Relaxed structures: P4/mmm FePt(101) on P63/mmc Ru(0001)

1 cell of FePt(101) on 2 of Ru(0001), with [010] along [11-20]; the film is strained by +1.6% and −1.0% in the plane and −0.3% along its normal. The learned potential PET-MAD placed the film on the substrate, for up to three pairs of terminations. DFT then relaxed up to 6 Å on each side of the interface, with the rest of the substrate held and the rest of the film rigid, and the same atoms of each slab alone.

The interface (6 Fe, 6 Pt and 12 Ru atoms), relaxed in r2SCAN+rVV10:
24
Lattice="2.6992 0 0 0 4.6751 0 0 0 38.4" pbc="T T F"
Ru 0.001 1.557 7.377
Ru 1.35 3.895 7.377
Ru 1.35 0.779 9.429
Ru 0 3.117 9.429
Ru 2.699 1.557 11.58
Ru 1.349 3.895 11.58
Ru 1.349 0.77 13.725
Ru 2.698 3.101 13.73
Ru 1.349 3.885 15.845
Ru 2.698 1.558 15.859
Ru 1.349 0.781 17.927
Ru 2.698 3.096 17.94
Fe 2.698 1.572 20.109
Pt 1.349 3.878 20.149
Pt 1.349 0.899 22.305
Fe 2.698 3.234 22.345
Fe 2.698 0.172 24.491
Pt 1.349 2.506 24.509
Fe 2.698 1.81 26.687
Pt 1.349 4.147 26.687
Pt 1.349 1.113 28.878
Fe 2.698 3.45 28.878
Fe 2.698 0.416 31.069
Pt 1.349 2.753 31.069

The strained slab of P4/mmm FePt(101) alone (6 Fe and 6 Pt atoms), relaxed in r2SCAN+rVV10:
12
Lattice="2.6992 0 0 0 4.6751 0 0 0 24" pbc="T T F"
Fe 0 1.126 6.419
Pt 1.349 3.447 6.676
Pt 1.349 0.999 8.632
Fe 2.699 3.365 8.853
Fe 2.699 0.248 10.896
Pt 1.349 2.547 10.931
Fe 2.699 1.825 13.095
Pt 1.349 4.162 13.095
Pt 1.349 1.128 15.286
Fe 2.699 3.465 15.286
Fe 2.699 0.431 17.477
Pt 1.349 2.768 17.477
